Relaxed structures from a DFT study of interstitial H near the interface of SiO2 on 4H-SiC(1-100)

They can include metastable forms and reference structures, such as a clean host or a free molecule. Learned potentials proposed many of the starting structures, and made any amorphous part.

A periodic cell (C160H9O138Si224, net moment 1 μB), relaxed in HSE06:
531
Lattice="12.3112 10.0772 0 -12.3112 10.0772 0 -0.1149 0.7693 25.09" pbc="T T T"
Si -4.683 5.168 0.196
Si 4.533 5.279 0.185
C -4.541 7.073 0.206
C 7.771 7.073 0.211
C -7.698 7.194 0.166
C 1.496 7.185 0.246
C 4.615 7.194 0.163
H -9.269 10.029 0.189
H 3.044 10.03 0.185
Si -4.681 15.245 0.202
Si 4.532 15.358 0.187
Si 1.485 5.294 0.326
Si 1.484 15.371 0.332
C 1.496 17.261 0.255
Si -1.559 5.145 0.366
C -1.563 7.037 0.376
Si -1.558 15.223 0.372
C -1.563 17.115 0.382
Si 3.032 2.786 1.134
C -3.156 4.542 1.141
Si -9.248 7.763 1.143
Si -6.139 7.772 1.064
Si 3.063 7.763 1.137
Si 6.172 7.771 1.065
Si 3.032 12.864 1.135
C -3.155 14.619 1.146
C -6.232 14.655 1.064
C 6.079 14.655 1.063
Si -0.01 2.649 1.173
Si -3.121 2.697 1.242
C -0.006 4.535 1.184
C 3.04 4.679 1.194
Si -3.092 7.757 1.208
Si -0.025 7.76 1.191
Si 9.22 7.757 1.214
C -9.262 9.631 1.212
C -0.072 9.639 1.208
C 3.05 9.632 1.208
C -6.138 9.655 1.176
C -3.114 9.654 1.197
C 6.175 9.655 1.175
C 9.199 9.653 1.199
Si -0.012 12.727 1.174
Si -6.21 12.77 1.153
Si -3.122 12.775 1.244
Si 6.102 12.77 1.151
C -0.006 14.614 1.192
C 3.04 14.757 1.198
Si -0.025 17.837 1.199
C -0.07 19.715 1.212
C 1.535 2.087 2.042
Si -7.713 10.281 2.035
Si 4.599 10.281 2.032
C -7.756 12.18 2.015
C 1.534 12.166 2.04
C 4.556 12.18 2.014
C -1.563 2.081 2.084
Si -10.806 10.272 2.055
Si -4.642 10.268 2.104
Si -1.584 10.264 2.108
Si 1.505 10.273 2.051
Si 7.671 10.268 2.104
Si 10.729 10.264 2.111
C -4.674 12.164 2.081
C -1.564 12.159 2.086
C 7.638 12.164 2.079
Si -6.197 5.219 2.882
Si -3.129 5.213 2.923
Si 6.114 5.219 2.884
C -6.158 7.118 2.861
C -0.023 7.102 2.948
C 3.058 7.14 2.924
C 6.154 7.118 2.862
Si -3.128 15.29 2.929
C 3.058 17.217 2.929
Si -0.026 5.201 2.953
Si 3.05 5.253 2.956
C -3.1 7.109 2.956
Si -0.025 15.279 2.962
Si 3.049 15.331 2.959
C -3.099 17.186 2.962
C -0.022 17.179 2.956
Si -1.566 2.705 3.842
Si 1.518 2.707 3.823
C -4.665 4.596 3.808
C -1.582 4.592 3.82
C 1.512 4.597 3.841
C 4.59 4.602 3.812
Si -4.644 7.737 3.818
Si -1.561 7.733 3.841
Si 1.516 7.749 3.826
Si 7.668 7.737 3.82
Si -7.703 7.754 3.79
Si 4.608 7.754 3.788
C -10.807 9.636 3.832
C -7.712 9.642 3.814
C 1.504 9.637 3.826
C 4.599 9.643 3.811
Si -7.737 12.788 3.806
Si -4.657 12.785 3.839
Si -1.568 12.783 3.845
Si 1.517 12.786 3.821
Si 4.575 12.789 3.804
Si 7.655 12.785 3.836
C -4.664 14.673 3.811
C -1.582 14.67 3.828
C 4.589 14.68 3.812
Si -1.56 17.81 3.848
Si 1.517 17.826 3.834
C -4.64 9.625 3.856
C -1.573 9.622 3.862
C 7.673 9.625 3.857
C 10.74 9.621 3.865
C 1.515 14.675 3.85
Si -0.027 0.186 4.73
C -0.026 2.082 4.715
Si -9.259 10.263 4.706
Si -6.184 10.266 4.715
Si -3.106 10.261 4.74
Si -0.028 10.264 4.724
Si 3.051 10.264 4.7
Si 6.127 10.266 4.713
Si 9.207 10.26 4.742
C -9.262 12.158 4.707
C -6.197 12.16 4.699
C -3.11 12.159 4.726
C -0.026 12.161 4.713
C 3.047 12.16 4.702
C 6.115 12.159 4.694
C 9.203 12.157 4.722
Si -4.652 5.228 5.588
Si -1.577 5.226 5.597
Si 1.501 5.227 5.609
Si 4.59 5.229 5.587
C -7.712 7.126 5.577
C -4.644 7.12 5.593
C -1.567 7.117 5.611
C 1.51 7.122 5.606
C 4.599 7.126 5.574
C 7.668 7.119 5.595
Si -4.651 15.305 5.592
Si -1.576 15.304 5.606
Si 1.506 15.306 5.622
Si 4.589 15.307 5.587
C -1.565 17.194 5.619
C 1.512 17.2 5.615
Si -0.035 2.708 6.486
C -3.109 4.596 6.482
C -0.046 4.597 6.493
C 3.044 4.596 6.478
Si -6.178 7.748 6.475
Si -3.106 7.746 6.491
Si -0.033 7.744 6.499
Si 3.056 7.746 6.477
Si 6.133 7.747 6.475
C -9.263 9.633 6.484
C -6.179 9.635 6.485
C -3.1 9.635 6.507
C -0.03 9.632 6.495
C 3.046 9.634 6.476
C 6.132 9.634 6.482
C 9.213 9.632 6.509
Si -9.266 12.783 6.477
Si -6.187 12.784 6.466
Si -3.106 12.786 6.5
Si -0.035 12.786 6.483
Si 3.042 12.786 6.471
Si 6.125 12.784 6.46
Si 9.209 12.784 6.494
C -6.187 14.672 6.471
C -3.111 14.675 6.493
C -0.042 14.676 6.5
C 3.053 14.677 6.498
C 6.12 14.671 6.466
Si -3.105 17.821 6.497
Si -0.031 17.821 6.508
Si 3.06 17.822 6.487
C -0.029 19.709 6.503
Si 4.588 10.265 7.349
C -7.718 12.156 7.339
C 4.588 12.159 7.323
C -1.561 2.088 7.396
C 1.498 2.081 7.359
Si -10.803 10.264 7.378
Si -7.721 10.263 7.358
Si -4.642 10.268 7.375
Si -1.559 10.267 7.392
Si 1.506 10.265 7.37
Si 7.671 10.264 7.373
Si 10.751 10.267 7.399
C -4.652 12.163 7.365
C -1.56 12.166 7.392
C 1.496 12.16 7.354
C 7.663 12.158 7.352
C -6.17 7.119 8.243
C 6.141 7.12 8.243
Si -6.187 15.306 8.239
Si 6.12 15.304 8.232
Si -3.107 5.23 8.26
Si -0.058 5.226 8.274
Si 3.034 5.226 8.251
C -3.105 7.123 8.265
C -0.043 7.119 8.281
C 3.054 7.121 8.259
Si -3.11 15.307 8.276
Si -0.051 15.306 8.281
Si 3.053 15.304 8.283
C -3.105 17.2 8.273
C -0.039 17.198 8.292
C 3.062 17.199 8.273
Si 1.486 2.7 9.126
C -4.659 4.595 9.092
C 1.479 4.59 9.137
C 4.579 4.596 9.112
Si -7.688 7.739 9.143
Si 1.506 7.745 9.143
Si 4.613 7.743 9.128
Si -4.641 7.752 9.149
C -7.712 9.625 9.124
C -4.635 9.639 9.145
C 1.499 9.632 9.147
C 4.593 9.623 9.111
C 7.678 9.633 9.144
Si -7.712 12.785 9.094
Si -4.653 12.794 9.136
Si 1.486 12.778 9.121
Si 4.592 12.784 9.075
Si 7.662 12.785 9.118
C -4.655 14.682 9.136
C 1.487 14.668 9.148
Si -1.561 2.713 9.184
C -1.59 4.605 9.205
Si -1.584 7.747 9.177
Si 7.67 7.747 9.155
C -10.809 9.632 9.158
C -1.553 9.636 9.167
C 10.756 9.638 9.178
Si -1.556 12.791 9.176
C -1.583 14.682 9.206
C 4.607 14.673 9.164
Si -1.584 17.826 9.186
Si 1.512 17.823 9.155
C -9.259 12.128 9.915
C 3.05 12.127 9.902
Si -9.25 10.232 10.01
Si 3.057 10.232 9.997
Si -6.182 10.283 10
Si -3.091 10.27 10.034
Si 6.125 10.264 9.987
Si 9.214 10.273 10.045
C 6.107 12.147 9.951
C -6.192 12.172 10.013
C -3.111 12.152 10.001
C 9.193 12.156 10.016
C -0.016 2.099 10.105
Si -0.024 10.271 10.077
C -0.014 12.176 10.1
Si -0.023 20.349 10.085
Si -4.669 5.234 10.837
Si 1.46 5.237 10.903
Si 4.576 5.237 10.877
C -7.647 7.116 10.927
C -4.635 7.133 10.929
C 1.506 7.128 10.918
C 4.643 7.128 10.904
C 7.672 7.143 10.942
Si -4.68 15.322 10.908
Si 1.478 15.314 10.916
C 1.515 17.205 10.933
Si -1.604 5.254 11.011
C -1.605 7.146 10.981
Si -1.594 15.325 11.01
Si 4.646 15.299 10.974
C -1.607 17.223 10.992
Si -9.277 12.784 11.611
Si 3.032 12.777 11.599
C 3.009 4.596 11.715
Si 6.064 12.752 11.702
C -6.219 14.673 11.741
C 3.031 14.666 11.734
C -3.2 4.563 11.775
Si 3.097 7.706 11.752
Si -6.137 7.808 11.826
Si -0.038 7.761 11.796
Si 6.158 7.803 11.827
C -9.234 9.575 11.792
C 3.068 9.575 11.777
C -6.175 9.682 11.755
C -3.081 9.684 11.819
C 6.13 9.677 11.754
C 9.219 9.695 11.837
Si -3.099 12.749 11.758
Si -6.235 12.81 11.793
Si 9.204 12.761 11.786
C -3.177 14.62 11.807
C 6.203 14.625 11.845
Si -0.036 17.838 11.807
Si 3.11 17.778 11.771
Si -0.016 2.753 11.919
C -0.06 4.649 11.919
Si -3.138 7.813 11.861
C -0.02 9.624 11.872
Si -0.014 12.827 11.915
C -0.05 14.724 11.929
Si -3.146 17.897 11.869
C -0.019 19.704 11.882
Si -4.651 10.322 12.637
Si 4.584 10.282 12.636
C 1.611 12.128 12.644
C -7.802 12.182 12.608
C 4.51 12.171 12.576
C 7.598 12.195 12.628
C -1.58 2.088 12.706
C 1.613 2.058 12.655
Si -10.74 10.227 12.687
Si 1.568 10.222 12.677
Si -7.716 10.291 12.652
Si 7.642 10.327 12.665
C -4.667 12.196 12.658
C -1.578 12.157 12.696
Si -1.548 10.285 12.779
Si 10.76 10.294 12.785
H -6.254 15.05 12.771
O -3.622 4.94 13.129
O 3.274 6.935 13.203
O -3.372 14.919 13.22
O 3.283 17.002 13.22
O -0.087 7.102 13.297
O -0.084 17.177 13.307
Si 2.98 5.347 13.418
Si 2.987 15.413 13.436
O -5.923 7.507 13.452
O 6.357 7.494 13.459
O -3.338 7.563 13.492
Si 7.149 14.522 13.506
O -3.366 17.616 13.493
Si 0.072 5.509 13.603
Si 0.079 15.585 13.618
H -1.648 2.478 13.731
H -1.64 12.539 13.723
O 2.112 2.54 13.937
O 2.118 12.604 13.923
O 7.308 12.911 13.864
H 4.619 9.831 14.041
O -4.659 12.684 14.019
H -7.674 9.828 14.053
Si -8.561 12.877 14.127
Si 3.757 12.857 14.108
O 1.558 5.257 14.166
O -10.577 9.719 14.217
O -4.69 9.729 14.157
O 1.735 9.704 14.202
O 7.6 9.71 14.175
O 1.564 15.329 14.181
O 3.998 4.426 14.296
Si -4.649 8.106 14.318
Si 7.636 8.084 14.324
O 3.996 14.48 14.31
O -1.481 9.834 14.356
O 10.822 9.834 14.358
Si -4.163 14.182 14.452
O -5.682 5.119 14.842
O -0.919 5.092 14.807
O -0.899 15.181 14.838
O -5.511 15.002 14.912
O -8.117 12.191 15.492
O 4.193 12.162 15.47
Si 1.775 8.989 15.647
O 2.796 7.721 15.731
O 2.795 17.821 15.746
Si 1.767 19.081 15.661
O -4.65 7.841 15.913
O 7.666 7.812 15.921
Si -1.115 9.419 15.884
Si -1.119 19.5 15.884
O 0.247 8.531 15.952
O 0.241 18.612 15.954
Si -0.967 4.687 16.371
O 5.105 6.383 16.35
Si -0.958 14.763 16.398
Si -6.168 15.211 16.39
Si 6.108 15.237 16.366
O -1.283 3.102 16.456
O -7.234 6.409 16.456
O -1.27 13.177 16.472
O -2.345 8.685 16.6
O -2.35 18.767 16.595
O -10.019 10.1 16.746
O 2.317 10.085 16.721
Si -8.32 7.527 16.832
Si 4.022 7.497 16.783
O -0.787 10.7 16.792
O 11.521 10.705 16.789
Si -8.11 12.923 16.934
Si 4.214 12.902 16.909
O 5.495 13.858 16.944
O 4.657 8.996 17.038
O -6.818 13.861 17
O 2.962 3.864 17.113
O 0.457 4.933 17.141
O -2.176 5.45 17.099
O -7.682 9.025 17.091
O 2.97 13.911 17.119
O -2.178 15.525 17.117
O -4.88 5.271 17.234
Si -3.798 8.361 17.229
Si 8.516 8.359 17.233
O 0.466 14.999 17.169
O -4.915 15.384 17.354
Si -0.607 2.04 17.469
Si -0.6 12.107 17.482
O 0.941 2.43 17.712
Si -8.715 10.147 17.716
Si 3.632 10.121 17.678
O 0.948 12.491 17.731
Si 1.535 3.931 17.845
O -8.128 11.644 17.93
O 4.222 11.616 17.9
Si 1.549 13.99 17.859
Si -3.515 5.535 18.001
O -4.521 9.644 17.965
O 7.785 9.64 17.961
Si -3.502 15.624 18.046
O 3.333 7.064 18.189
O 3.265 17.185 18.222
O -3.638 7.144 18.323
O -3.605 17.239 18.344
O -1.267 2.142 18.931
O -1.267 12.212 18.941
O -3.446 4.37 19.145
O 3.234 9.561 19.145
O -9.117 9.598 19.186
O -3.408 14.451 19.178
O 1.805 4.332 19.383
O 1.825 14.399 19.393
Si 3.364 7.987 19.524
Si -4.291 10.208 19.504
Si 8.012 10.206 19.5
Si -8.973 8.022 19.558
O -2.723 9.794 19.641
O 9.581 9.795 19.642
O -4.419 11.869 19.788
O 7.88 11.866 19.782
O 4.823 7.748 20.159
O -7.497 7.781 20.157
Si -3.75 13.329 20.331
Si 8.545 13.333 20.312
O 2.087 7.604 20.411
O -0.606 8.172 20.352
O -0.613 18.252 20.367
Si -1.036 2.172 20.532
O -5.302 9.321 20.469
O 7.003 9.315 20.463
Si -1.028 12.242 20.542
O 2.084 17.703 20.467
Si -1.634 9.379 20.756
Si -1.643 19.461 20.76
Si 1.204 4.345 20.881
Si 1.21 14.421 20.886
O 0.188 3.097 21.021
O 0.195 13.172 21.024
O -2.415 2.806 21.085
O 0.403 5.75 21.062
Si 0.63 7.356 21.055
Si -6.205 8.078 21.074
Si 6.111 8.067 21.074
O -0.775 10.726 21.057
O 11.522 10.734 21.056
O -2.405 12.867 21.106
O 0.405 15.826 21.06
Si 0.618 17.434 21.078
O -5.383 6.687 21.255
O 6.942 6.683 21.26
O -4.526 14.261 21.449
O 7.775 14.267 21.433
O 2.43 4.148 21.957
O -2.621 8.969 21.958
O 9.682 8.973 21.963
O 2.433 14.227 21.963
Si -4.518 5.651 22.17
Si -4.508 15.726 22.179
O -3.077 6.426 22.36
O -3.07 16.503 22.37
O -6.824 8.361 22.533
O 5.489 8.357 22.53
O 0.659 7.911 22.559
O 0.636 17.977 22.586
Si -2.931 7.887 23.08
O -9.373 8.979 23.14
O 2.944 8.988 23.138
Si -2.933 17.967 23.087
Si 2.742 4.511 23.504
Si 2.742 14.59 23.509
Si -7.834 8.938 23.629
Si 4.482 8.938 23.626
O -4.998 5.471 23.721
Si 1.414 8.799 23.654
O -11.546 10.302 23.706
O 0.763 10.304 23.702
O -4.995 15.548 23.728
Si 1.41 18.872 23.663
O 4.092 5.42 23.767
O -7.34 10.499 23.76
O 4.979 10.498 23.756
O 4.09 15.5 23.77
O 1.459 5.423 23.92
O -4.301 8.238 23.925
O 8.007 8.237 23.929
O -1.818 10.947 23.915
O 10.497 10.947 23.917
O -4.661 10.98 23.883
O 7.654 10.979 23.883
O 1.458 15.5 23.926
H -1.625 5.498 24.046
O -1.656 8.108 24.06
H -1.62 15.576 24.052
O -1.66 18.193 24.069
Si -0.327 1.037 24.586
O 2.86 3.267 24.579
Si -0.329 11.115 24.584
Si -6.135 11.198 24.575
Si 6.18 11.197 24.574
Si -3.239 11.287 24.624
Si 9.075 11.285 24.625
O 2.861 13.344 24.581
O -0.089 2.653 24.786
O -0.093 12.732 24.786
O -6.348 12.804 24.766
O 5.966 12.804 24.765
O -3.228 12.906 24.834
O 9.086 12.905 24.833
